Relaxed structures: P6/mmm MgB2(10-10) on I4/mmm Bi2O2Se(103)

9 cells of MgB2(10-10) on 3 of Bi2O2Se(103), with [0001] along [3-3-1]; the film is strained by +4.5% and −2.3% in the plane and −0.3% along its normal. The learned potential PET-MAD placed the film on the substrate, for up to three pairs of terminations. DFT then relaxed up to 6 Å on each side of the interface, with the rest of the substrate held and the rest of the film rigid, and the same atoms of each slab alone.

The interface (90 B, 48 Bi, 45 Mg, 48 O and 24 Se atoms), relaxed in r2SCAN+rVV10:
255
Lattice="-5.8267 -8.4443 0 5.8267 -8.4443 0 0 0 48" pbc="T T F"
O -1.971 -10.204 6.559
O 1.914 -10.204 6.559
O -0.029 -1.759 6.559
Bi -1.965 -12.443 7.088
Bi 1.919 -12.443 7.088
Bi -0.023 -3.998 7.088
Se -0.012 -14.897 7.353
Bi -3.964 -9.367 7.392
Bi -0.08 -9.367 7.392
Bi 3.804 -9.367 7.392
Se -1.955 -6.453 7.353
Se 1.93 -6.453 7.353
O -0.02 -11.511 7.897
O -1.963 -3.067 7.897
O 1.922 -3.067 7.897
O -1.952 -12.75 9.283
O 1.933 -12.75 9.283
O -0.009 -4.306 9.283
Bi -3.889 -6.596 9.686
Bi -0.004 -6.596 9.686
Bi 3.88 -6.596 9.686
Se -1.916 -9.255 9.916
Se 1.968 -9.255 9.916
Se 0.026 -0.81 9.916
Bi -0.011 -11.906 10.236
Bi -1.953 -3.462 10.236
Bi 1.931 -3.462 10.236
O -0.008 -14.091 10.704
O -1.95 -5.647 10.704
O 1.934 -5.647 10.704
O -3.885 -7.039 12.068
O 0 -7.039 12.068
O 3.885 -7.039 12.068
Bi -3.884 -9.292 12.603
Bi 0 -9.292 12.603
Bi 3.885 -9.292 12.603
Se -1.942 -11.931 12.771
Se 1.942 -11.931 12.771
Se 0 -3.487 12.771
Bi 0 -14.57 12.938
Bi -1.942 -6.126 12.938
Bi 1.942 -6.126 12.938
O 0 -16.823 13.474
O -1.942 -8.379 13.474
O 1.942 -8.379 13.474
O -3.884 -9.719 14.879
O 0 -9.719 14.879
O 3.885 -9.719 14.879
Bi 0 -11.972 15.415
Bi -1.942 -3.528 15.415
Bi 1.942 -3.528 15.415
Se -3.884 -6.167 15.582
Se 0 -6.167 15.582
Se 3.885 -6.167 15.582
Bi -1.942 -8.806 15.75
Bi 1.942 -8.806 15.75
Bi 0 -0.362 15.75
O -1.942 -11.059 16.285
O 1.942 -11.059 16.285
O 0 -2.615 16.285
O 0 -12.4 17.691
O -1.942 -3.955 17.691
O 1.942 -3.955 17.691
Bi 0 -14.653 18.227
Bi -1.942 -6.208 18.227
Bi 1.942 -6.208 18.227
Se -3.884 -8.848 18.394
Se 0 -8.848 18.394
Se 3.885 -8.848 18.394
Bi -1.942 -11.487 18.561
Bi 1.942 -11.487 18.561
Bi 0 -3.042 18.561
O -1.942 -13.74 19.097
O 1.942 -13.74 19.097
O 0 -5.295 19.097
O 0 -15.08 20.503
O -1.942 -6.636 20.503
O 1.942 -6.636 20.503
Bi -1.942 -8.889 21.038
Bi 1.942 -8.889 21.038
Bi 0 -0.444 21.038
Se 0 -11.528 21.206
Se -1.942 -3.084 21.206
Se 1.942 -3.084 21.206
Bi -3.885 -5.723 21.373
Bi 0 -5.723 21.373
Bi 3.885 -5.723 21.373
O -3.884 -7.976 21.908
O 0 -7.976 21.908
O 3.885 -7.976 21.908
O 1.973 -9.325 23.327
O -1.938 -9.21 23.338
O -0.034 -0.914 23.34
Bi -2.026 -11.44 23.819
Se 0.026 -14.287 23.92
Bi 1.837 -11.565 23.928
Se -1.927 -5.899 23.917
Se 2.01 -5.74 24.037
Bi 3.897 -8.517 24.09
Bi -3.909 -8.288 24.135
Bi -0.061 -8.22 24.131
Bi 0.124 -3.167 24.185
O -3.846 -10.574 24.709
O -0.041 -10.535 24.738
O 3.858 -10.701 24.825
O -1.803 -12.146 25.952
O 1.775 -11.901 26.156
Bi 3.924 -5.821 26.205
O -0.005 -3.524 26.469
Bi -0.104 -11.159 26.932
Bi 3.686 -11.095 27.037
Bi 0.099 -6.182 27.067
Se -1.772 -8.465 27.218
Bi -3.884 -6.482 27.192
Se 2.158 -8.304 27.29
Se 0.048 -0.337 27.28
Bi 1.683 -2.583 27.633
O 2.312 -5.156 27.697
O -2.269 -4.781 27.836
O -0.436 -13.471 27.852
B 2.449 -5.385 29.055
B -0.739 -13.621 29.178
B 2.768 -7.902 29.206
B -2.298 -4.464 29.201
B -0.417 -1.113 29.241
B -1.673 -8.867 29.267
B -4.125 -6.938 29.409
B 0.284 -5.969 29.352
B 0.917 -10.799 29.487
B 2.177 -11.754 29.918
B -0.374 -9.848 29.948
B -2.231 -12.981 30.045
B 4.061 -8.807 29.986
B 1.622 -6.851 30.022
B 0.725 -2.096 29.995
B -2.913 -7.985 30.091
B -0.98 -5.126 30.141
B 0.423 -14.56 30.163
Mg -2.669 -10.354 30.834
Mg -1.411 -2.779 30.83
Mg 1.897 -9.287 30.94
Mg -0.662 -7.455 30.906
Mg 1.234 -4.542 30.936
Mg -0.058 -12.245 30.99
Mg -5.185 -8.354 30.962
Mg 3.916 -6.634 30.956
Mg -3.22 -5.61 31.059
B 0.895 -2.306 31.721
B -2.297 -12.705 31.754
B 2.208 -11.69 31.815
B -0.361 -9.847 31.81
B 4.145 -8.888 31.785
B 1.611 -6.942 31.825
B 0.309 -14.538 31.878
B -2.925 -7.981 31.853
B -0.986 -5.094 31.864
B -0.964 -13.604 32.741
B 0.933 -10.768 32.687
B -1.649 -8.903 32.694
B 2.863 -7.927 32.71
B 0.294 -6.046 32.723
B -2.297 -4.172 32.709
B 2.229 -3.27 32.67
B -0.39 -1.36 32.675
B -4.208 -7.033 32.757
Mg 1.277 -13.107 33.618
Mg -1.337 -11.233 33.577
Mg 3.196 -10.287 33.588
Mg -3.916 -9.372 33.582
Mg 0.61 -8.407 33.581
Mg 5.146 -7.493 33.61
Mg -1.959 -6.551 33.608
Mg 2.557 -5.599 33.603
Mg -0.042 -3.707 33.595
B -1.003 -13.576 34.475
B 0.939 -10.762 34.475
B -1.651 -8.885 34.475
B 2.881 -7.947 34.475
B -4.241 -7.009 34.475
B 0.291 -6.07 34.475
B -2.298 -4.194 34.475
B 2.234 -3.255 34.475
B -0.356 -1.379 34.475
B 0.291 -14.515 35.365
B -2.299 -12.639 35.365
B 2.233 -11.7 35.365
B -0.356 -9.824 35.365
B 4.175 -8.886 35.365
B -2.946 -7.947 35.365
B 1.586 -7.009 35.365
B -1.004 -5.133 35.365
B 0.938 -2.318 35.365
Mg -0.034 -12.167 36.244
Mg -2.624 -10.291 36.244
Mg 1.908 -9.352 36.244
Mg -5.213 -8.414 36.244
Mg -0.681 -7.476 36.244
Mg 3.85 -6.538 36.244
Mg -3.271 -5.599 36.244
Mg 1.261 -4.661 36.244
Mg -1.329 -2.785 36.244
B 0.291 -14.514 37.122
B -2.299 -12.638 37.122
B 2.233 -11.7 37.122
B -0.356 -9.823 37.122
B 4.175 -8.885 37.122
B -2.946 -7.947 37.122
B 1.586 -7.008 37.122
B -1.004 -5.132 37.122
B 0.938 -2.317 37.122
B -1.003 -13.576 37.987
B 0.939 -10.761 37.987
B -1.65 -8.885 37.987
B 2.882 -7.946 37.987
B -4.24 -7.008 37.987
B 0.292 -6.07 37.987
B -2.298 -4.193 37.987
B 2.234 -3.255 37.987
B -0.356 -1.378 37.987
Mg 1.262 -13.105 38.84
Mg -1.327 -11.228 38.84
Mg 3.205 -10.29 38.84
Mg -3.917 -9.352 38.84
Mg 0.615 -8.414 38.84
Mg 5.147 -7.475 38.84
Mg -1.975 -6.537 38.84
Mg 2.557 -5.599 38.84
Mg -0.032 -3.722 38.84
B -1.002 -13.576 39.777
B 0.94 -10.761 39.777
B -1.65 -8.885 39.777
B 2.882 -7.947 39.777
B -4.239 -7.008 39.777
B 0.292 -6.07 39.777
B -2.297 -4.194 39.777
B 2.235 -3.255 39.777
B -0.355 -1.379 39.777
B 0.294 -14.512 40.554
B -2.296 -12.636 40.554
B 2.236 -11.697 40.554
B -0.354 -9.821 40.554
B 4.178 -8.883 40.554
B -2.943 -7.944 40.554
B 1.589 -7.006 40.554
B -1.001 -5.13 40.554
B 0.941 -2.315 40.554
Mg -0.034 -12.167 41.475
Mg -2.623 -10.29 41.475
Mg 1.909 -9.352 41.475
Mg -5.213 -8.414 41.475
Mg -0.681 -7.476 41.475
Mg 3.851 -6.537 41.475
Mg -3.271 -5.599 41.475
Mg 1.261 -4.661 41.475
Mg -1.328 -2.784 41.475

The strained slab of P6/mmm MgB2(10-10) alone (90 B and 45 Mg atoms), relaxed in r2SCAN+rVV10:
135
Lattice="-5.8267 -8.4443 0 5.8267 -8.4443 0 0 0 25.6" pbc="T T F"
B 3.131 -5.932 6.729
B -1.039 -13.994 6.819
B 3.023 -7.611 6.781
B 0.948 -10.808 6.891
B -1.614 -8.981 6.896
B -4.151 -7.137 6.889
B 0.224 -6.019 6.875
B -2.327 -4.203 6.865
B -0.462 -1.274 6.905
B 2.225 -11.723 7.306
B -0.344 -9.91 7.307
B -2.885 -8.061 7.333
B 1.6 -6.831 7.293
B -1.028 -5.098 7.31
B 0.389 -14.71 7.356
B 4.136 -8.767 7.378
B -2.167 -13.053 7.524
B 0.696 -2.158 7.524
Mg 1.357 -4.477 8.131
Mg -2.748 -10.509 8.156
Mg 1.922 -9.227 8.232
Mg -0.058 -12.336 8.257
Mg -5.213 -8.446 8.45
Mg -0.679 -7.498 8.374
Mg -3.256 -5.648 8.396
Mg -1.387 -2.754 8.395
Mg 3.973 -6.655 8.678
B 0.354 -14.57 9.237
B -2.298 -12.659 9.242
B 2.211 -11.724 9.211
B -0.365 -9.878 9.194
B 4.139 -8.909 9.236
B -2.92 -8.002 9.229
B 1.564 -6.993 9.248
B -0.998 -5.138 9.216
B 0.904 -2.33 9.199
B 0.934 -10.796 10.046
B -0.971 -13.578 10.123
B -1.661 -8.945 10.06
B 2.837 -7.975 10.112
B -4.218 -7.05 10.114
B 0.293 -6.066 10.059
B -2.3 -4.215 10.078
B 2.236 -3.284 10.095
B -0.402 -1.385 10.139
Mg 1.272 -13.124 10.999
Mg -1.323 -11.245 10.975
Mg 3.169 -10.321 10.998
Mg -3.902 -9.396 10.991
Mg 0.6 -8.459 10.986
Mg -1.968 -6.572 11.004
Mg 2.53 -5.611 11.009
Mg -0.037 -3.753 10.987
Mg 5.167 -7.518 11.053
B -1.007 -13.605 11.867
B 0.935 -10.79 11.867
B -1.654 -8.914 11.867
B 2.878 -7.975 11.867
B -4.244 -7.037 11.867
B 0.288 -6.099 11.867
B -2.302 -4.222 11.867
B 2.23 -3.284 11.867
B -0.359 -1.408 11.867
B 0.288 -14.544 12.757
B -2.302 -12.667 12.757
B 2.23 -11.729 12.757
B -0.36 -9.853 12.757
B 4.172 -8.914 12.757
B -2.95 -7.976 12.757
B 1.582 -7.038 12.757
B -1.007 -5.161 12.757
B 0.935 -2.346 12.757
Mg -0.037 -12.196 13.636
Mg -2.627 -10.319 13.636
Mg 1.905 -9.381 13.636
Mg -5.217 -8.443 13.636
Mg -0.685 -7.505 13.636
Mg 3.847 -6.566 13.636
Mg -3.275 -5.628 13.636
Mg 1.257 -4.69 13.636
Mg -1.332 -2.813 13.636
B 0.288 -14.543 14.514
B -2.302 -12.666 14.514
B 2.23 -11.728 14.514
B -0.36 -9.852 14.514
B 4.172 -8.913 14.514
B -2.95 -7.975 14.514
B 1.582 -7.037 14.514
B -1.007 -5.16 14.514
B 0.935 -2.346 14.514
B -1.006 -13.604 15.379
B 0.936 -10.79 15.379
B -1.654 -8.913 15.379
B 2.878 -7.975 15.379
B -4.244 -7.037 15.379
B 0.288 -6.098 15.379
B -2.301 -4.222 15.379
B 2.231 -3.284 15.379
B -0.359 -1.407 15.379
Mg 1.259 -13.134 16.232
Mg -1.331 -11.257 16.232
Mg 3.201 -10.319 16.232
Mg -3.92 -9.38 16.232
Mg 0.612 -8.442 16.232
Mg 5.144 -7.504 16.232
Mg -1.978 -6.566 16.232
Mg 2.554 -5.627 16.232
Mg -0.036 -3.751 16.232
B -1.006 -13.605 17.169
B 0.936 -10.79 17.169
B -1.653 -8.914 17.169
B 2.879 -7.975 17.169
B -4.243 -7.037 17.169
B 0.289 -6.099 17.169
B -2.301 -4.222 17.169
B 2.231 -3.284 17.169
B -0.358 -1.407 17.169
B 0.29 -14.541 17.946
B -2.299 -12.664 17.946
B 2.233 -11.726 17.946
B -0.357 -9.85 17.946
B 4.175 -8.911 17.946
B -2.947 -7.973 17.946
B 1.585 -7.035 17.946
B -1.005 -5.158 17.946
B 0.938 -2.343 17.946
Mg -0.037 -12.195 18.867
Mg -2.627 -10.319 18.867
Mg 1.905 -9.381 18.867
Mg -5.216 -8.443 18.867
Mg -0.684 -7.504 18.867
Mg 3.848 -6.566 18.867
Mg -3.274 -5.628 18.867
Mg 1.258 -4.689 18.867
Mg -1.332 -2.813 18.867

The interface (90 B, 48 Bi, 45 Mg, 48 O and 24 Se atoms), relaxed in r2SCAN+rVV10:
255
Lattice="-5.8267 -8.4443 0 5.8267 -8.4443 0 0 0 50.4" pbc="T T F"
O -1.971 -10.204 7.673
O 1.914 -10.204 7.673
O -0.029 -1.759 7.673
Bi -1.965 -12.443 8.202
Bi 1.919 -12.443 8.202
Bi -0.023 -3.998 8.202
Se -0.012 -14.897 8.467
Bi -3.964 -9.367 8.506
Bi -0.08 -9.367 8.506
Bi 3.804 -9.367 8.506
Se -1.955 -6.453 8.467
Se 1.93 -6.453 8.467
O -0.02 -11.511 9.011
O -1.963 -3.067 9.011
O 1.922 -3.067 9.011
O -1.952 -12.75 10.397
O 1.933 -12.75 10.397
O -0.009 -4.306 10.397
Bi -3.889 -6.596 10.801
Bi -0.004 -6.596 10.801
Bi 3.88 -6.596 10.801
Se -1.916 -9.255 11.031
Se 1.968 -9.255 11.031
Se 0.026 -0.81 11.031
Bi -0.011 -11.906 11.35
Bi -1.953 -3.462 11.35
Bi 1.931 -3.462 11.35
O -0.008 -14.091 11.818
O -1.95 -5.647 11.818
O 1.934 -5.647 11.818
O -3.885 -7.039 13.182
O 0 -7.039 13.182
O 3.885 -7.039 13.182
Bi -3.884 -9.292 13.718
Bi 0 -9.292 13.718
Bi 3.885 -9.292 13.718
Se -1.942 -11.931 13.885
Se 1.942 -11.931 13.885
Se 0 -3.487 13.885
Bi 0 -14.57 14.053
Bi -1.942 -6.126 14.053
Bi 1.942 -6.126 14.053
O 0 -16.823 14.588
O -1.942 -8.379 14.588
O 1.942 -8.379 14.588
O -3.884 -9.719 15.994
O 0 -9.719 15.994
O 3.885 -9.719 15.994
Bi 0 -11.972 16.529
Bi -1.942 -3.528 16.529
Bi 1.942 -3.528 16.529
Se -3.884 -6.167 16.697
Se 0 -6.167 16.697
Se 3.885 -6.167 16.697
Bi -1.942 -8.806 16.864
Bi 1.942 -8.806 16.864
Bi 0 -0.362 16.864
O -1.942 -11.059 17.4
O 1.942 -11.059 17.4
O 0 -2.615 17.4
O 0 -12.4 18.805
O -1.942 -3.955 18.805
O 1.942 -3.955 18.805
Bi 0 -14.653 19.341
Bi -1.942 -6.208 19.341
Bi 1.942 -6.208 19.341
Se -3.884 -8.848 19.508
Se 0 -8.848 19.508
Se 3.885 -8.848 19.508
Bi -1.942 -11.487 19.676
Bi 1.942 -11.487 19.676
Bi 0 -3.042 19.676
O -1.942 -13.74 20.211
O 1.942 -13.74 20.211
O 0 -5.295 20.211
O 0 -15.08 21.617
O -1.942 -6.636 21.617
O 1.942 -6.636 21.617
Bi -1.942 -8.889 22.152
Bi 1.942 -8.889 22.152
Bi 0 -0.444 22.152
Se 0 -11.528 22.32
Se -1.942 -3.084 22.32
Se 1.942 -3.084 22.32
Bi -3.885 -5.723 22.487
Bi 0 -5.723 22.487
Bi 3.885 -5.723 22.487
O -3.884 -7.976 23.023
O 0 -7.976 23.023
O 3.885 -7.976 23.023
O -1.955 -9.268 24.424
O -0.02 -0.779 24.398
O 1.986 -9.284 24.475
Bi 0.032 -3.02 24.916
Bi -1.839 -11.805 25.122
Bi 1.949 -11.532 25.056
Se 1.884 -5.847 25.087
Bi -3.806 -8.382 25.231
Bi 3.888 -8.32 25.23
Se 0.04 -14.149 25.299
Bi -0.055 -8.543 25.26
Se -1.976 -5.812 25.277
O 0.018 -10.689 25.737
O -3.973 -10.527 25.77
O 4 -10.524 25.869
O -2.298 -12.191 27.145
O 0.109 -3.661 27.226
O 2.261 -12.031 27.252
Bi 0.136 -5.78 27.537
Bi -3.687 -5.692 27.711
Bi -3.615 -10.843 28.047
Se -2.056 -8.53 28.116
Bi -1.772 -2.769 28.159
O -1.711 -4.996 28.72
Bi 3.619 -6.419 28.869
Bi -0.415 -12.255 28.992
O 1.546 -5.557 29.25
Se -5.661 -8.509 29.4
Se 1.624 -9.318 29.484
O -3.72 -6.043 30.435
Mg -3.152 -7.985 30.629
Mg -0.796 -9.69 30.686
Mg 1.114 -6.919 30.728
Mg -1.495 -5.268 30.691
Mg -2.766 -12.564 30.829
Mg 0.09 -14.512 30.855
Mg 1.894 -11.67 30.902
Mg 3.835 -8.967 30.88
Mg 0.589 -2.324 30.901
B -0.346 -12.196 31.731
B 3.521 -6.567 31.714
B -1.702 -2.844 31.704
B -2.971 -10.294 31.756
B 1.563 -9.358 31.841
B -1.006 -7.45 31.763
B -3.599 -5.68 31.844
B -5.546 -8.419 31.854
B 0.91 -4.674 31.944
B -1.66 -11.234 32.505
B -4.245 -9.334 32.514
B 0.281 -8.413 32.544
B 4.813 -7.472 32.499
B 2.217 -5.622 32.48
B -0.398 -3.78 32.478
B 0.937 -13.121 32.595
B 2.858 -10.3 32.566
B -2.285 -6.55 32.634
Mg -1.324 -13.564 33.461
Mg 0.581 -10.785 33.492
Mg -1.969 -8.872 33.47
Mg 2.547 -7.945 33.492
Mg -0.071 -6.132 33.517
Mg -2.627 -4.211 33.495
Mg 1.931 -3.215 33.528
Mg -0.713 -1.42 33.497
Mg -4.553 -7.011 33.56
B -1.651 -11.225 34.338
B 4.82 -7.479 34.339
B 0.942 -13.101 34.369
B 2.864 -10.292 34.352
B -4.25 -9.346 34.354
B 0.291 -8.438 34.36
B -2.294 -6.547 34.392
B 2.228 -5.603 34.36
B -0.348 -3.753 34.37
B -0.357 -12.173 35.236
B -2.948 -10.28 35.229
B 1.584 -9.363 35.239
B -5.547 -8.419 35.225
B 3.534 -6.536 35.21
B 0.939 -4.673 35.217
B -1.657 -2.797 35.221
B -1.008 -7.495 35.255
B -3.595 -5.602 35.261
Mg -0.035 -14.517 36.125
Mg -2.625 -12.64 36.125
Mg 1.907 -11.702 36.125
Mg -0.683 -9.825 36.125
Mg 3.849 -8.887 36.125
Mg -3.272 -7.949 36.125
Mg 1.26 -7.011 36.125
Mg -1.33 -5.134 36.125
Mg 0.612 -2.319 36.125
B -0.357 -12.173 37.004
B -2.947 -10.296 37.004
B 1.585 -9.358 37.004
B -5.537 -8.42 37.004
B -1.005 -7.482 37.004
B 3.527 -6.543 37.004
B -3.594 -5.605 37.004
B 0.938 -4.667 37.004
B -1.652 -2.79 37.004
B 0.937 -13.112 37.893
B -1.653 -11.235 37.893
B 2.879 -10.297 37.893
B -4.242 -9.359 37.893
B 0.29 -8.42 37.893
B 4.822 -7.482 37.893
B -2.3 -6.544 37.893
B 2.232 -5.606 37.893
B -0.358 -3.729 37.893
Mg -1.33 -13.58 38.75
Mg 0.612 -10.765 38.75
Mg -1.977 -8.888 38.75
Mg 2.554 -7.95 38.75
Mg -4.567 -7.012 38.75
Mg -0.035 -6.074 38.75
Mg -2.625 -4.197 38.75
Mg 1.907 -3.259 38.75
Mg -0.683 -1.382 38.75
B 0.938 -13.112 39.638
B -1.652 -11.235 39.638
B 2.88 -10.297 39.638
B -4.241 -9.359 39.638
B 0.291 -8.421 39.638
B 4.822 -7.482 39.638
B -2.299 -6.544 39.638
B 2.233 -5.606 39.638
B -0.357 -3.729 39.638
B -0.355 -12.174 40.512
B -2.945 -10.298 40.512
B 1.587 -9.359 40.512
B -5.535 -8.421 40.512
B -1.003 -7.483 40.512
B 3.529 -6.545 40.512
B -3.593 -5.606 40.512
B 0.939 -4.668 40.512
B -1.65 -2.792 40.512
Mg -0.032 -14.519 41.32
Mg -2.622 -12.642 41.32
Mg 1.91 -11.704 41.32
Mg -0.679 -9.827 41.32
Mg 3.853 -8.889 41.32
Mg -3.269 -7.951 41.32
Mg 1.263 -7.013 41.32
Mg -1.327 -5.136 41.32
Mg 0.616 -2.321 41.32
B -0.35 -12.176 42.38
B -2.94 -10.299 42.38
B 1.592 -9.361 42.38
B -5.53 -8.423 42.38
B -0.998 -7.484 42.38
B 3.534 -6.546 42.38
B -3.587 -5.608 42.38
B 0.944 -4.669 42.38
B -1.645 -2.793 42.38
B 0.946 -13.115 42.855
B -1.644 -11.239 42.855
B 2.888 -10.301 42.855
B -4.233 -9.362 42.855
B 0.298 -8.424 42.855
B 4.83 -7.486 42.855
B -2.291 -6.548 42.855
B 2.241 -5.609 42.855
B -0.349 -3.733 42.855

The strained slab of P6/mmm MgB2(10-10) alone (90 B and 45 Mg atoms), relaxed in r2SCAN+rVV10:
135
Lattice="-5.8267 -8.4443 0 5.8267 -8.4443 0 0 0 25.6" pbc="T T F"
Mg -0.027 -14.118 6.733
Mg -2.617 -12.241 6.733
Mg 1.915 -11.303 6.732
Mg -0.675 -9.426 6.733
Mg 3.857 -8.488 6.733
Mg -3.264 -7.55 6.733
Mg 1.268 -6.612 6.733
Mg -1.322 -4.735 6.733
Mg 0.62 -1.92 6.733
B -0.351 -11.772 7.702
B -2.94 -9.895 7.703
B 1.592 -8.957 7.703
B -5.53 -8.019 7.702
B -0.998 -7.08 7.703
B 3.534 -6.142 7.703
B -3.588 -5.204 7.702
B 0.944 -4.266 7.703
B -1.646 -2.389 7.702
B 0.944 -12.71 8.465
B -1.646 -10.834 8.465
B 2.886 -9.896 8.465
B -4.235 -8.957 8.464
B 0.297 -8.019 8.464
B 4.828 -7.081 8.464
B -2.294 -6.142 8.464
B 2.239 -5.204 8.464
B -0.351 -3.327 8.465
Mg -1.322 -13.179 9.405
Mg 0.62 -10.364 9.405
Mg -1.97 -8.488 9.405
Mg 2.562 -7.55 9.405
Mg -4.559 -6.611 9.405
Mg -0.028 -5.673 9.405
Mg -2.617 -3.797 9.405
Mg 1.915 -2.858 9.405
Mg -0.675 -0.982 9.405
B 0.944 -12.71 10.285
B -1.646 -10.834 10.285
B 2.885 -9.895 10.285
B -4.236 -8.957 10.285
B 0.296 -8.019 10.285
B 4.828 -7.081 10.285
B -2.293 -6.143 10.285
B 2.238 -5.204 10.285
B -0.351 -3.328 10.285
B -0.351 -11.772 11.153
B -2.941 -9.895 11.153
B 1.591 -8.957 11.153
B -5.531 -8.019 11.153
B -0.999 -7.081 11.153
B 3.533 -6.142 11.153
B -3.588 -5.204 11.153
B 0.944 -4.266 11.153
B -1.646 -2.389 11.153
Mg -0.029 -14.117 12.051
Mg -2.619 -12.24 12.051
Mg 1.913 -11.302 12.051
Mg -0.676 -9.425 12.051
Mg 3.856 -8.487 12.051
Mg -3.266 -7.549 12.051
Mg 1.266 -6.611 12.051
Mg -1.324 -4.734 12.051
Mg 0.619 -1.919 12.051
B -0.351 -11.773 12.93
B -2.941 -9.896 12.93
B 1.591 -8.958 12.93
B -5.53 -8.02 12.93
B -0.998 -7.081 12.93
B 3.534 -6.143 12.93
B -3.588 -5.205 12.93
B 0.944 -4.267 12.93
B -1.646 -2.39 12.93
B 0.944 -12.712 13.819
B -1.646 -10.835 13.819
B 2.886 -9.897 13.819
B -4.236 -8.959 13.819
B 0.296 -8.02 13.819
B 4.828 -7.082 13.819
B -2.294 -6.144 13.819
B 2.238 -5.206 13.819
B -0.351 -3.329 13.819
Mg -1.324 -13.18 14.676
Mg 0.619 -10.365 14.676
Mg -1.971 -8.488 14.676
Mg 2.561 -7.55 14.676
Mg -4.561 -6.612 14.676
Mg -0.029 -5.674 14.676
Mg -2.619 -3.797 14.676
Mg 1.913 -2.859 14.676
Mg -0.676 -0.982 14.676
B 0.944 -12.712 15.564
B -1.645 -10.835 15.564
B 2.887 -9.897 15.564
B -4.235 -8.959 15.564
B 0.297 -8.021 15.564
B 4.829 -7.082 15.564
B -2.293 -6.144 15.564
B 2.239 -5.206 15.564
B -0.35 -3.329 15.564
B -0.349 -11.774 16.438
B -2.939 -9.898 16.438
B 1.593 -8.959 16.438
B -5.528 -8.021 16.438
B -0.996 -7.083 16.438
B 3.536 -6.144 16.438
B -3.586 -5.206 16.438
B 0.946 -4.268 16.438
B -1.644 -2.392 16.438
Mg -0.026 -14.119 17.246
Mg -2.615 -12.242 17.246
Mg 1.917 -11.304 17.246
Mg -0.673 -9.427 17.246
Mg 3.859 -8.489 17.246
Mg -3.263 -7.551 17.246
Mg 1.269 -6.612 17.246
Mg -1.32 -4.736 17.246
Mg 0.622 -1.921 17.246
B -0.344 -11.775 18.305
B -2.934 -9.899 18.305
B 1.598 -8.961 18.305
B -5.523 -8.023 18.305
B -0.991 -7.084 18.305
B 3.54 -6.146 18.305
B -3.581 -5.208 18.305
B 0.951 -4.269 18.305
B -1.639 -2.393 18.305
B 0.952 -12.715 18.78
B -1.637 -10.839 18.78
B 2.894 -9.9 18.78
B -4.227 -8.962 18.78
B 0.305 -8.024 18.78
B 4.837 -7.086 18.78
B -2.285 -6.147 18.78
B 2.247 -5.209 18.78
B -0.343 -3.333 18.78
